Relaxed surfaces of In19Te7As14 (P31m)

Miller indices refer to the conventional cell with roughly a = 7.5 Å, c = 24.9 Å. A slab's termination, or an adsorbate's site, needn't be the most stable one. Unless it was free, the lattice is the bulk crystal's, which may come from another functional.

A (0001) slab (14 As, 19 In and 7 Te atoms), relaxed in r2SCAN+rVV10 with the first 21 atoms held:
40
Lattice="7.5223 0 0 -3.7612 6.5145 0 0 0 36.4428" pbc="T T F"
In 0 0 12.069
In 3.761 2.172 12.106
In 0 4.343 12.106
As 0 0 14.702
As 3.761 2.172 14.728
As 0 4.343 14.728
In 5.02 0 15.579
In 1.251 2.167 15.579
In -2.51 4.348 15.579
As 5.021 0 18.22
As 1.251 2.166 18.22
As -2.511 4.348 18.22
In 2.516 0 19.069
In -1.258 2.178 19.069
In 2.503 4.336 19.069
As 2.531 0 21.72
As -1.265 2.191 21.72
As 2.496 4.323 21.72
In 0 0 22.437
In 3.761 2.172 22.601
In 0 4.343 22.601
Te 0 0 7.275
Te 3.761 2.172 7.264
Te 0 4.343 7.264
In 2.512 0 8.613
In -1.256 2.175 8.613
In 2.505 4.339 8.613
As 2.514 0 11.223
As -1.257 2.177 11.223
As 2.504 4.338 11.223
As 3.761 2.172 25.234
As 0 4.343 25.234
Te 0 0 25.326
In 4.76 0 26.348
In 1.381 2.393 26.348
In -2.38 4.122 26.348
In 0 0 28.982
Te 4.791 0 29.065
Te 1.366 2.365 29.065
Te -2.396 4.149 29.065

A (10-10) slab (28 As, 38 In and 14 Te atoms), relaxed in r2SCAN+rVV10:
80
Lattice="7.5223 0 0 0 24.9377 0 0 0 25.6103" pbc="T T F"
Te 4.48 24.458 6.688
Te 7.268 3.047 7.131
As 0.573 20.953 7.102
As 2.501 7.01 7.154
As 0.033 10.501 7.165
As 5.107 13.951 7.175
As 2.651 17.444 7.166
In 1.846 4.626 7.776
In 6.288 22.733 7.798
In 0.199 8.034 7.909
In 2.828 14.963 7.948
In 0.36 18.495 7.908
In 5.268 11.48 7.959
In 3.381 24.82 9.193
In 6.186 4.131 9.432
In 3.774 18.136 9.449
Te 4.178 20.992 9.41
Te 3.524 3.022 9.461
In 3.641 7.643 9.458
In 1.174 11.184 9.468
In 6.239 14.7 9.456
In 1.384 21.608 9.539
As 6.151 6.771 9.601
As 3.666 10.283 9.642
As 1.207 13.814 9.64
As 6.289 17.342 9.636
Te 0.611 24.328 9.586
Te 7.357 2.812 11.684
As 2.395 6.793 11.677
As 7.455 10.307 11.674
As 5.003 13.831 11.667
As 2.531 17.334 11.665
Te 4.635 24.614 11.672
In 2.308 4.177 11.809
In 7.405 7.673 11.774
In 4.952 11.189 11.796
In 2.499 14.689 11.796
In 0.033 18.204 11.82
As 0.217 20.834 11.773
In 5.336 21.943 11.852
In 6.069 4.177 13.802
In 3.644 7.673 13.837
In 1.191 11.189 13.815
In 6.26 14.689 13.815
In 3.794 18.204 13.79
As 3.978 20.834 13.837
In 1.575 21.943 13.758
Te 3.596 2.812 13.926
As 6.156 6.793 13.934
As 3.694 10.307 13.936
As 1.242 13.831 13.943
As 6.292 17.334 13.945
Te 0.874 24.614 13.938
As 2.39 6.771 16.01
As 7.427 10.283 15.968
As 4.968 13.814 15.971
As 2.527 17.342 15.974
Te 4.373 24.328 16.024
Te 7.285 3.022 16.149
In 4.935 11.184 16.142
In 5.145 21.608 16.071
In 2.425 4.131 16.179
In 7.402 7.643 16.152
In 2.478 14.7 16.154
In 0.013 18.136 16.161
Te 0.417 20.992 16.2
In 7.142 24.82 16.418
In 3.96 8.034 17.702
In 1.506 11.48 17.651
In 6.59 14.963 17.662
In 4.122 18.495 17.702
In 5.608 4.626 17.834
In 2.527 22.733 17.812
As 3.794 10.501 18.445
As 1.346 13.951 18.435
As 6.412 17.444 18.445
Te 3.507 3.047 18.479
As 6.262 7.01 18.456
As 4.334 20.953 18.508
Te 0.719 24.458 18.922

A (10-10) slab (42 As, 57 In and 21 Te atoms), relaxed in r2SCAN+rVV10:
120
Lattice="7.5223 0 0 0 24.9377 0 0 0 32.1248" pbc="T T F"
Te 4.509 24.462 6.596
Te 7.291 3.1 7.094
As 0.565 20.95 7.093
As 2.535 7.059 7.162
As 0.072 10.558 7.191
As 5.126 13.991 7.203
As 2.653 17.473 7.2
In 1.878 4.667 7.746
In 6.288 22.746 7.757
In 0.224 8.077 7.884
In 0.342 18.499 7.906
In 5.288 11.512 7.955
In 2.838 14.988 7.962
In 3.408 24.832 9.101
Te 3.554 3.053 9.412
In 6.21 4.176 9.397
Te 4.147 21.012 9.401
In 3.66 7.679 9.476
In 1.19 11.216 9.512
In 6.24 14.718 9.5
In 3.75 18.161 9.498
In 1.352 21.631 9.532
Te 0.641 24.364 9.492
As 6.176 6.814 9.574
As 3.686 10.319 9.638
As 6.27 17.359 9.641
As 1.218 13.849 9.659
Te 4.744 24.677 11.547
Te 7.393 2.854 11.643
As 2.437 6.821 11.7
In 7.448 7.702 11.739
As 7.484 10.337 11.722
As 5.015 13.851 11.719
As 2.539 17.375 11.738
In 2.364 4.196 11.784
In 4.976 11.207 11.788
In 2.514 14.722 11.806
In 0.028 18.214 11.807
As 0.145 20.846 11.752
In 5.27 21.984 11.843
Te 1.126 24.68 13.633
In 1.518 21.97 13.697
In 6.119 4.199 13.776
Te 3.677 2.771 13.876
As 6.195 6.809 13.893
In 3.691 7.685 13.872
As 3.705 10.311 13.919
In 1.206 11.188 13.897
As 1.235 13.829 13.931
In 6.254 14.681 13.895
As 6.256 17.326 13.915
In 3.78 18.264 13.887
As 3.912 20.899 13.859
Te 7.435 3.051 16.062
In 2.551 4.191 16.062
As 2.466 6.809 16.062
In 7.47 7.655 16.062
As 7.484 10.293 16.062
In 4.986 11.173 16.062
As 5.008 13.812 16.062
In 2.522 14.705 16.062
As 2.562 17.361 16.062
In 0.036 18.072 16.062
Te 0.116 20.964 16.062
In 4.882 21.948 16.062
Te 4.638 24.673 16.062
In 7.381 24.893 16.062
Te 3.677 2.771 18.248
As 6.195 6.809 18.232
As 3.705 10.311 18.206
In 1.206 11.188 18.228
As 1.235 13.829 18.194
In 6.254 14.681 18.23
As 6.256 17.326 18.21
In 3.78 18.264 18.238
In 6.119 4.199 18.349
In 3.691 7.685 18.253
As 3.912 20.899 18.266
In 1.518 21.97 18.428
Te 1.126 24.68 18.492
In 2.364 4.196 20.34
In 4.976 11.207 20.337
In 2.514 14.722 20.318
In 0.028 18.214 20.318
In 5.27 21.984 20.282
As 2.437 6.821 20.425
In 7.448 7.702 20.386
As 7.484 10.337 20.403
As 5.015 13.851 20.405
As 2.539 17.375 20.386
As 0.145 20.846 20.372
Te 7.393 2.854 20.481
Te 4.744 24.677 20.578
As 3.686 10.319 22.486
As 1.218 13.849 22.466
As 6.27 17.359 22.484
As 6.176 6.814 22.551
In 3.66 7.679 22.649
In 1.19 11.216 22.613
In 6.24 14.718 22.625
In 3.75 18.161 22.626
In 1.352 21.631 22.593
Te 0.641 24.364 22.632
Te 3.554 3.053 22.713
In 6.21 4.176 22.727
Te 4.147 21.012 22.724
In 3.408 24.832 23.024
In 0.224 8.077 24.241
In 5.288 11.512 24.17
In 2.838 14.988 24.163
In 0.342 18.499 24.218
In 1.878 4.667 24.379
In 6.288 22.746 24.368
As 0.072 10.558 24.934
As 5.126 13.991 24.921
As 2.653 17.473 24.924
Te 7.291 3.1 25.031
As 2.535 7.059 24.963
As 0.565 20.95 25.032
Te 4.509 24.462 25.529

A (20-21) slab (56 As, 76 In and 28 Te atoms), relaxed in r2SCAN+rVV10 with the first 58 atoms held:
160
Lattice="7.5223 0 0 3.7612 50.299 0 0 0 27.1615" pbc="T T F"
In 7.522 17.55 11.322
As 3.761 34.751 11.379
Te 3.761 2.228 11.511
In 8.773 35.596 11.484
In 5.134 21.281 11.601
In 6.387 3.389 11.662
As 7.522 20.163 11.663
As 8.773 38.215 11.826
In 6.265 39.055 11.948
As 6.279 5.986 12.001
Te 5.131 23.988 11.961
In 3.761 6.825 12.111
As 6.257 41.682 12.304
In 3.761 42.559 12.398
As 3.761 9.436 12.452
In 1.259 10.305 12.566
Te 7.522 26.976 12.553
In 2.448 28.412 12.637
As 3.761 45.172 12.74
As 1.26 12.924 12.908
In 6.277 13.766 13.018
As 2.502 30.996 13.069
In 8.895 46.236 13.087
In 7.522 31.87 13.192
As 6.292 16.395 13.361
Te 8.892 48.945 13.435
In 3.761 17.106 13.454
As 7.522 34.47 13.532
Te 7.522 1.686 13.63
In 5.012 35.314 13.647
Te 3.761 19.973 13.828
In 2.448 3.095 13.917
In 8.538 20.973 13.959
As 5.012 37.932 13.989
In 10.026 38.776 14.087
As 2.502 5.703 14.164
In 7.522 6.58 14.269
Te 8.545 23.681 14.313
In 3.761 23.884 14.339
As 10.018 41.406 14.418
As 7.522 9.18 14.608
In 7.522 42.277 14.552
In 5.012 10.025 14.714
Te 3.761 26.956 14.74
In 5.134 46.008 14.831
In 6.387 28.117 14.892
As 7.522 44.89 14.893
As 5.012 12.643 15.055
In 2.503 13.484 15.178
As 6.279 30.714 15.231
Te 5.131 48.715 15.19
In 3.761 31.553 15.341
As 2.496 16.111 15.534
In 7.522 16.987 15.628
As 3.761 34.163 15.682
Te 3.761 1.405 15.783
In 8.781 35.033 15.795
In 6.209 2.84 15.867
Te 3.688 2.895 6.975
Te 7.647 20.541 7.247
Te 4.872 24.419 7.339
As 9.021 38.809 7.373
As 6.385 6.745 7.521
In 2.929 28.959 7.764
As 6.461 42.304 7.775
In 5.854 4.277 7.861
In 5.36 21.818 7.924
As 3.883 10.191 7.954
Te 7.405 28.047 8.132
In 9.544 36.272 8.087
In 6.714 39.698 8.18
As 4.116 45.78 8.178
In 4.055 7.644 8.33
As 1.392 13.617 8.413
In 7.182 25.293 8.496
As 2.714 31.738 8.489
Te 8.621 49.411 8.525
In 4.162 43.204 8.63
In 1.58 11.065 8.818
In 9.406 46.865 8.829
As 6.561 17.068 8.858
Te 7.463 2.384 9.227
As 7.412 35.004 9.157
In 4.777 35.831 9.181
In 2.48 3.648 9.328
In 6.62 14.5 9.29
In 7.975 32.419 9.382
As 3.714 20.471 9.482
In 4.256 17.908 9.64
In 8.719 21.442 9.651
As 5.018 38.454 9.714
In 10.049 39.338 9.751
As 2.473 6.222 9.87
In 7.486 7.107 9.897
Te 9.116 24.164 9.999
As 10.013 41.95 10.178
In 7.472 42.65 10.175
As 7.481 9.702 10.343
In 4.968 10.568 10.355
Te 3.721 27.474 10.377
In 6.24 28.665 10.598
Te 7.565 45.521 10.61
In 4.803 46.486 10.664
As 4.967 13.166 10.799
In 2.463 14.051 10.803
In 3.642 32.109 10.891
As 6.212 31.276 10.961
Te 4.758 49.218 11.03
In 7.498 49.459 11.098
As 2.514 16.679 11.178
As 7.454 19.619 15.926
As 8.748 37.661 16.11
As 6.228 5.419 16.269
In 6.198 38.374 16.33
In 3.704 6.233 16.492
In 4.997 20.546 16.454
As 6.24 41.065 16.522
As 3.724 8.854 16.711
Te 4.994 23.273 16.727
In 3.722 41.823 16.724
In 1.22 9.709 16.929
Te 3.789 44.711 17.032
Te 7.376 26.699 17.135
As 1.215 12.328 17.168
In 2.463 27.791 17.207
In 8.573 45.701 17.22
As 2.356 30.397 17.258
In 6.225 13.173 17.364
In 2.085 2.921 17.481
In 7.464 31.517 17.498
Te 8.505 48.434 17.51
As 6.207 15.785 17.595
In 3.71 48.849 17.555
In 3.746 16.815 17.856
In 10.379 38.537 17.954
Te 7.318 1.496 18.144
In 7.85 6.325 18.137
In 8.958 19.68 18.062
As 7.86 34.053 18.084
In 4.661 34.906 18.085
In 7.845 42.025 18.326
In 5.354 9.769 18.535
As 3.944 19.362 18.524
As 2.612 5.15 18.648
As 5.144 37.475 18.564
In 5.711 28.333 18.841
In 2.884 13.221 18.965
In 3.784 31.714 19.026
As 10.148 40.963 18.952
As 7.659 8.697 19.14
In 5.611 45.647 19.077
Te 3.689 26.584 19.345
In 7.922 16.501 19.431
As 7.822 44.396 19.428
As 10.016 33.952 19.495
As 5.175 12.132 19.572
As 6.142 30.704 19.675
As 2.725 15.568 20.022
Te 4.846 48.035 19.991
Te 7.321 19.056 20.209

A (10-11) slab (28 As, 38 In and 14 Te atoms), relaxed in r2SCAN+rVV10 with the first 48 atoms held:
80
Lattice="7.5223 0 0 3.7612 25.7745 0 0 0 30.5736" pbc="T T F"
As 7.522 19.125 11.736
In 2.448 1.909 11.834
In 5.134 20.242 11.815
As 8.782 11.787 12.064
In 6.277 12.609 12.278
As 2.502 4.466 12.405
Te 5.131 22.883 12.511
In 7.522 5.323 12.62
As 6.292 15.174 12.949
In 3.761 15.868 13.13
As 7.522 7.86 13.282
Te 3.761 -0.001 13.473
In 5.012 8.684 13.493
In 6.209 1.412 13.736
Te 3.761 18.665 13.861
In 8.538 19.641 14.115
As 5.012 11.24 14.16
In 2.503 12.058 14.386
As 6.263 3.922 14.488
In 3.761 4.774 14.721
Te 8.545 22.283 14.806
In 3.761 22.482 14.858
As 2.496 14.62 15.069
In 7.522 15.478 15.272
As 3.761 7.311 15.383
In 1.251 8.133 15.603
Te 3.761 25.479 15.641
In 2.626 0.837 15.937
As 7.522 18.027 15.938
As 8.773 10.688 16.271
In 5.134 19.04 16.416
In 6.265 11.513 16.474
As 2.518 3.371 16.598
In 7.522 4.19 16.812
As 6.257 14.081 17.131
Te 5.131 21.684 17.101
In 3.761 14.929 17.373
As 7.522 6.737 17.478
In 5.02 7.586 17.699
Te 7.522 24.675 17.675
As 3.761 17.478 18.039
In 6.209 0.263 18.137
In 8.895 18.595 18.118
As 5.021 10.141 18.367
In 2.516 10.963 18.581
As 6.263 2.82 18.708
Te 8.892 21.236 18.814
In 3.761 3.677 18.923
Te 7.366 2.197 7.002
As 2.624 5.844 8.042
In 2.05 3.361 8.062
In 7.813 6.632 8.936
As 7.653 9.205 8.92
Te 3.671 1.396 9.268
In 6.246 2.576 9.499
As 5.218 12.505 9.825
In 5.339 9.918 9.887
As 6.231 5.069 10.31
In 3.701 5.843 10.458
In 2.912 13.288 10.721
As 2.739 15.885 10.688
As 3.713 8.373 11.212
Te 7.46 0.724 11.29
In 8.735 9.249 11.353
In 7.957 16.64 11.617
As 2.484 13.527 19.201
In 1.692 7.405 19.37
In 7.461 14.177 19.471
As 3.95 6.225 19.76
Te 7.541 16.985 20.161
In 6.687 10.746 20.27
In 4.746 17.879 20.476
As 1.484 9.667 20.666
In 7.42 20.513 21.015
In 4.122 14.108 21.133
Te 4.699 20.562 21.081
As 6.44 13.002 21.59
In 9.36 17.494 22.34
As 4.088 16.297 22.544
Te 8.558 19.775 23.466

A (10-11) slab (42 As, 57 In and 21 Te atoms), relaxed in r2SCAN+rVV10 with the first 47 atoms held:
120
Lattice="7.5223 0 0 3.7612 25.7745 0 0 0 36.8766" pbc="T T F"
Te 8.545 22.283 14.806
In 3.761 22.482 14.858
As 2.496 14.62 15.069
In 7.522 15.478 15.272
As 3.761 7.311 15.383
In 1.251 8.133 15.603
Te 3.761 25.479 15.641
In 2.626 0.837 15.937
As 7.522 18.027 15.938
As 8.773 10.688 16.271
In 5.134 19.04 16.416
In 6.265 11.513 16.474
As 2.518 3.371 16.598
In 7.522 4.19 16.812
As 6.257 14.081 17.131
Te 5.131 21.684 17.101
In 3.761 14.929 17.373
As 7.522 6.737 17.478
In 5.02 7.586 17.699
Te 7.522 24.675 17.675
As 3.761 17.478 18.039
In 6.209 0.263 18.137
In 8.895 18.595 18.118
As 5.021 10.141 18.367
In 2.516 10.963 18.581
As 6.263 2.82 18.708
Te 8.892 21.236 18.814
In 3.761 3.677 18.923
As 2.531 13.527 19.252
In 7.522 14.221 19.433
As 3.761 6.213 19.585
In 1.251 7.038 19.796
Te 3.761 24.127 19.776
In 6.209 25.54 20.039
Te 7.522 17.019 20.164
In 4.777 17.994 20.418
As 8.773 9.593 20.463
In 6.265 10.412 20.689
As 2.502 2.276 20.791
In 7.522 3.128 21.024
Te 4.783 20.637 21.109
In 7.522 20.835 21.161
As 6.257 12.973 21.372
In 3.761 13.831 21.575
As 7.522 5.664 21.686
In 5.012 6.487 21.906
Te 7.522 23.832 21.944
Te 7.362 2.222 7.036
In 2.045 3.394 8.09
As 2.605 5.878 8.087
As 7.622 9.221 8.939
In 7.787 6.648 8.991
Te 3.671 1.396 9.256
In 6.249 2.572 9.54
As 5.138 12.543 9.813
In 5.315 9.96 9.913
As 6.214 5.063 10.367
In 3.702 5.901 10.487
As 2.678 15.921 10.718
In 2.848 13.33 10.787
Te 7.471 0.704 11.315
As 3.71 8.414 11.272
In 8.73 9.292 11.354
As 7.771 19.347 11.468
In 7.904 16.789 11.624
In 5.158 20.13 11.622
In 2.465 1.938 11.795
As 8.735 11.802 12.137
In 6.24 12.703 12.224
As 2.483 4.49 12.407
Te 5.109 22.85 12.486
In 7.493 5.325 12.677
As 6.254 15.232 12.976
In 3.719 16.004 13.144
As 7.528 7.883 13.285
Te 7.47 25.757 13.442
In 5.025 8.719 13.554
In 6.169 1.381 13.734
Te 3.74 18.742 13.927
In 8.425 19.637 13.984
As 5.033 11.283 14.154
In 2.518 12.066 14.428
As 6.247 3.891 14.509
In 3.757 4.772 14.711
As 3.835 16.39 22.283
In 10.176 24.859 22.299
As 5.042 9.035 22.587
In 2.538 9.887 22.739
In 8.969 17.413 22.696
As 6.274 1.662 22.854
In 3.752 2.461 23.148
As 2.545 12.435 23.465
Te 8.705 20.006 23.512
In 7.556 13.26 23.627
As 3.742 5.043 23.724
In 1.24 5.88 24.04
In 5.822 24.833 24.053
Te 3.701 23.166 24.218
As 7.6 15.804 24.285
In 5.187 16.911 24.505
As 1.262 8.46 24.58
In 7.845 2.39 24.828
In 6.279 9.252 24.945
As 2.657 1.247 25.225
As 6.284 11.84 25.481
In 5.366 5.733 25.651
Te 4.719 19.363 25.699
In 3.756 12.554 25.83
As 7.681 4.622 26.119
In 2.898 9.081 26.508
Te 4.145 15.294 26.632
In 8.813 15.841 26.613
As 5.195 7.951 26.989
In 7.89 12.406 27.457
Te 8.123 18.479 27.47
As 2.695 11.283 27.882
In 3.376 18.383 27.918
In 6.34 16.426 28.758
As 8.168 14.567 28.851
Te 4.432 17.602 30.319

A (10-11) slab (28 As, 38 In and 14 Te atoms), relaxed in r2SCAN+rVV10 with the first 46 atoms held:
80
Lattice="7.5223 0 0 3.7612 25.7745 0 0 0 30.1192" pbc="T T F"
In 2.448 3.059 11.569
Te 7.522 20.312 11.693
In 4.777 21.287 11.948
As 8.773 12.886 11.992
In 6.265 13.705 12.219
As 2.502 5.569 12.321
In 7.522 6.421 12.553
Te 4.783 23.93 12.638
In 7.522 24.128 12.69
As 6.257 16.267 12.901
In 3.761 17.124 13.105
As 7.522 8.957 13.216
In 5.012 9.78 13.435
Te 3.761 1.351 13.473
In 6.387 2.484 13.769
As 3.761 19.674 13.771
As 5.012 12.335 14.103
In 8.895 20.686 14.249
In 2.503 13.16 14.306
As 6.279 5.017 14.431
In 3.761 5.836 14.645
Te 8.892 23.33 14.933
As 2.496 15.728 14.964
In 7.522 16.575 15.206
As 3.761 8.384 15.31
Te 7.522 0.547 15.507
In 8.781 9.232 15.532
As 7.522 19.125 15.872
In 2.448 1.909 15.969
In 5.134 20.242 15.95
As 8.782 11.787 16.199
In 6.277 12.609 16.414
As 2.502 4.466 16.541
Te 5.131 22.883 16.646
In 7.522 5.323 16.755
As 6.292 15.174 17.084
In 3.761 15.868 17.265
As 7.522 7.86 17.418
Te 3.761 -0.001 17.608
In 5.012 8.684 17.628
In 6.209 1.412 17.872
Te 3.761 18.665 17.996
As 5.012 11.24 18.295
In 8.538 19.641 18.251
In 2.503 12.058 18.522
As 6.263 3.922 18.624
Te 7.373 3.326 6.887
In 2.062 4.496 7.924
As 2.628 6.975 7.979
As 7.644 10.309 8.847
In 7.807 7.74 8.882
Te 3.694 2.489 9.078
In 6.269 3.676 9.4
In 5.335 11.033 9.818
As 5.218 13.618 9.762
As 6.231 6.158 10.243
In 3.708 6.967 10.393
As 2.781 16.992 10.61
In 2.914 14.393 10.668
Te 7.459 1.824 11.203
As 3.713 9.488 11.152
In 8.729 10.35 11.28
In 7.998 17.601 11.557
Te 8.622 22.393 18.293
In 4.093 5.236 18.446
In 3.799 22.196 18.989
As 2.479 14.618 19.171
In 1.632 8.571 19.326
In 7.49 15.45 19.446
As 3.944 7.461 19.746
As 7.574 17.986 20.054
In 6.659 11.925 20.197
As 8.968 10.809 20.621
In 5.194 18.928 20.687
In 4.154 15.308 21.069
Te 5.504 21.643 21.089
As 6.448 14.151 21.51
In 9.343 18.748 21.852
Te 8.918 21.338 22.047
As 3.968 17.458 22.507

A (10-11) slab (42 As, 57 In and 21 Te atoms), relaxed in r2SCAN+rVV10 with the first 45 atoms held:
120
Lattice="7.5223 0 0 3.7612 25.7745 0 0 0 36.4223" pbc="T T F"
In 3.761 5.836 14.645
Te 8.892 23.33 14.933
As 2.496 15.728 14.964
In 7.522 16.575 15.206
As 3.761 8.384 15.31
Te 7.522 0.547 15.507
In 8.781 9.232 15.532
As 7.522 19.125 15.872
In 2.448 1.909 15.969
In 5.134 20.242 15.95
As 8.782 11.787 16.199
In 6.277 12.609 16.414
As 2.502 4.466 16.541
Te 5.131 22.883 16.646
In 7.522 5.323 16.755
As 6.292 15.174 17.084
In 3.761 15.868 17.265
As 7.522 7.86 17.418
Te 3.761 -0.001 17.608
In 5.012 8.684 17.628
In 6.209 1.412 17.872
Te 3.761 18.665 17.996
As 5.012 11.24 18.295
In 8.538 19.641 18.251
In 2.503 12.058 18.522
As 6.263 3.922 18.624
In 3.761 4.774 18.856
Te 8.545 22.283 18.941
In 3.761 22.482 18.993
As 2.496 14.62 19.204
In 7.522 15.478 19.408
As 3.761 7.311 19.519
In 1.251 8.133 19.738
Te 3.761 25.479 19.776
In 2.626 0.837 20.072
As 7.522 18.027 20.074
As 8.773 10.688 20.406
In 6.265 11.513 20.609
In 5.134 19.04 20.552
As 2.518 3.371 20.734
In 7.522 4.19 20.948
Te 5.131 21.684 21.236
As 6.257 14.081 21.267
In 3.761 14.929 21.509
As 7.522 6.737 21.613
Te 7.347 3.302 6.995
In 2.023 4.5 8.033
As 2.593 6.982 8.015
In 7.78 7.771 8.918
As 7.616 10.344 8.87
Te 3.655 2.496 9.194
In 6.217 3.704 9.482
In 5.308 11.084 9.847
As 5.14 13.668 9.758
As 6.206 6.191 10.302
In 3.692 7.024 10.415
As 2.727 17.059 10.678
In 2.866 14.467 10.758
In 4.499 20.981 11.076
As 3.706 9.532 11.205
Te 7.437 1.844 11.269
In 8.725 10.405 11.286
In 7.944 17.757 11.604
Te 7.639 20.502 11.648
In 2.444 3.059 11.713
Te 4.649 23.924 12.013
As 8.737 12.92 12.065
In 6.236 13.802 12.173
As 2.485 5.602 12.335
In 7.493 6.425 12.612
As 6.207 16.33 12.93
As 7.526 8.985 13.217
In 3.722 17.311 13.163
Te 3.717 1.233 13.479
In 5.022 9.814 13.494
As 3.896 19.867 13.694
In 6.276 2.446 13.777
In 6.464 23.421 13.811
As 5.035 12.379 14.095
In 8.96 20.604 14.179
In 2.519 13.163 14.355
As 6.262 4.98 14.453
In 5.03 7.632 21.805
Te 7.483 24.756 21.931
As 3.714 17.474 22.115
In 6.248 0.186 22.361
In 8.798 18.466 22.354
As 5.064 10.16 22.525
In 2.562 11.039 22.676
As 6.248 2.782 22.799
In 3.746 3.62 23.102
As 2.612 13.564 23.439
Te 8.885 21.021 23.39
In 7.587 14.261 23.527
As 3.753 6.194 23.63
In 2.088 0.203 23.926
In 1.255 7.026 23.97
Te 3.718 24.311 24.173
Te 7.551 16.952 24.424
As 8.809 9.596 24.5
In 4.719 17.839 24.516
In 7.84 3.531 24.756
In 6.322 10.428 24.898
As 2.638 2.374 25.149
Te 4.722 20.534 25.073
As 6.357 12.99 25.46
In 7.387 20.084 25.513
In 5.376 6.894 25.557
In 3.877 13.891 25.841
As 7.68 5.759 26.034
In 2.942 10.274 26.412
As 3.998 16.405 26.555
As 5.214 9.087 26.9
In 8.032 13.632 27.404
As 2.802 12.443 27.774
Te 7.811 19.241 28.085
In 5.869 17 28.428
In 9.665 17.05 28.424
As 7.764 15.371 29.222
Te 4.015 17.814 30.288

A (20-21) slab (56 As, 76 In and 28 Te atoms), relaxed in r2SCAN+rVV10 with the first 57 atoms held:
160
Lattice="7.5223 0 0 3.7612 50.299 0 0 0 27.1537" pbc="T T F"
In 3.761 42.559 11.314
As 3.761 9.436 11.367
In 1.259 10.305 11.481
Te 7.522 26.976 11.469
In 2.448 28.412 11.552
As 3.761 45.172 11.655
As 1.26 12.924 11.823
In 6.277 13.766 11.933
As 2.502 30.996 11.984
In 8.895 46.236 12.002
In 7.522 31.87 12.108
As 6.292 16.395 12.276
In 3.761 17.106 12.369
As 7.522 34.47 12.447
Te 8.892 48.945 12.35
Te 7.522 1.686 12.545
In 5.012 35.314 12.562
Te 3.761 19.973 12.744
In 2.448 3.095 12.833
In 8.538 20.973 12.874
As 5.012 37.932 12.905
In 10.026 38.776 13.003
As 2.502 5.703 13.079
In 7.522 6.58 13.184
Te 8.545 23.681 13.228
In 3.761 23.884 13.255
As 10.018 41.406 13.333
As 7.522 9.18 13.524
In 7.522 42.277 13.467
In 5.012 10.025 13.63
Te 3.761 26.956 13.656
In 5.134 46.008 13.746
In 6.387 28.117 13.808
As 7.522 44.89 13.808
As 5.012 12.643 13.971
In 2.503 13.484 14.093
As 6.279 30.714 14.147
Te 5.131 48.715 14.106
In 3.761 31.553 14.256
As 2.496 16.111 14.449
In 7.522 16.987 14.544
As 3.761 34.163 14.597
Te 3.761 1.405 14.698
In 8.781 35.033 14.711
In 6.209 2.84 14.782
As 7.522 19.6 14.885
As 8.782 37.652 15.053
As 6.263 5.425 15.214
In 5.134 20.665 15.232
In 6.277 38.494 15.163
In 3.761 6.299 15.338
As 6.292 41.122 15.506
Te 5.131 23.373 15.58
In 3.761 41.833 15.599
As 3.761 8.899 15.677
In 1.251 9.742 15.792
Te 7.522 26.414 15.775
Te 7.377 27.993 6.978
As 3.765 45.924 7.26
As 1.449 13.635 7.38
Te 8.642 49.983 7.418
As 2.618 31.743 7.528
As 6.429 17.112 7.814
In 9.608 29.263 7.846
In 10.789 48.315 7.788
As 7.631 35.157 7.96
Te 7.463 2.533 8.103
In 1.97 11.138 8.055
As 3.919 20.612 8.142
In 6.66 14.546 8.218
In 7.805 32.608 8.354
As 5.178 38.616 8.405
As 2.705 6.484 8.562
In 4.137 18.078 8.643
Te 8.235 24.086 8.601
In 5.337 36.063 8.817
As 10.317 42.103 8.84
In 2.073 4.025 8.851
In 1.684 21.675 9.008
As 7.381 9.832 9.137
In 4.696 10.577 9.135
Te 3.684 27.364 9.228
In 10.41 39.531 9.252
In 7.881 7.299 9.35
In 6.264 28.573 9.432
Te 7.767 45.629 9.401
In 4.944 46.176 9.521
As 5 13.178 9.707
In 8.016 42.853 9.703
In 2.523 14.132 9.759
As 6.229 31.186 9.896
In 3.74 32.104 9.888
In 7.623 49.387 9.907
As 2.452 16.73 10.14
In 7.462 17.614 10.207
Te 4.849 49.034 10.153
As 3.717 34.699 10.337
In 8.736 35.589 10.342
Te 3.73 2.282 10.407
In 5.165 21.274 10.363
In 6.377 3.342 10.516
As 7.576 20.213 10.557
Te 5.108 23.992 10.828
As 8.749 38.192 10.757
In 6.234 39.049 10.809
As 6.259 5.95 10.92
In 3.723 6.836 10.996
As 6.265 41.669 11.211
Te 3.85 44.714 16.008
As 1.247 12.352 16.115
In 2.478 27.753 16.127
In 8.573 45.532 16.168
In 6.211 13.063 16.301
As 2.467 30.384 16.252
Te 8.459 48.3 16.332
As 6.178 15.731 16.452
In 7.497 31.278 16.464
In 3.648 48.606 16.455
As 7.493 33.895 16.714
In 3.737 16.78 16.773
In 4.991 34.791 16.909
Te 7.382 1.46 17.017
In 2.538 2.434 17.073
As 3.791 19.44 17.126
As 2.394 5.039 17.226
In 8.761 20.193 17.21
As 5 37.406 17.197
In 10.013 38.376 17.32
In 7.501 6.148 17.487
In 5.896 27.896 17.608
As 10.011 40.981 17.705
In 2.961 13.191 17.912
In 7.42 41.742 17.859
As 7.879 8.683 18.069
In 4.725 9.552 18.083
In 4.084 31.356 18.084
In 5.696 45.641 18.091
Te 7.449 22.429 18.193
Te 3.692 26.412 18.189
In 7.892 16.294 18.284
As 7.848 44.322 18.401
As 5.223 12.103 18.544
In 9.156 34.862 18.501
As 6.386 30.207 18.603
In 5.612 2.946 18.874
As 2.743 15.568 18.936
Te 4.82 48.039 18.924
In 3.822 6.368 19.004
In 5.366 20.558 18.994
In 6.715 38.342 19.003
As 3.914 33.72 19.096
Te 3.67 1.095 19.204
As 2.528 8.591 19.466
Te 7.636 18.751 19.472
As 9.021 37.233 19.521
As 6.164 5.306 19.65
As 6.379 40.65 20.021
In 3.587 40.456 20.264
Te 4.54 21.574 21.323
In 7.531 22.022 21.404
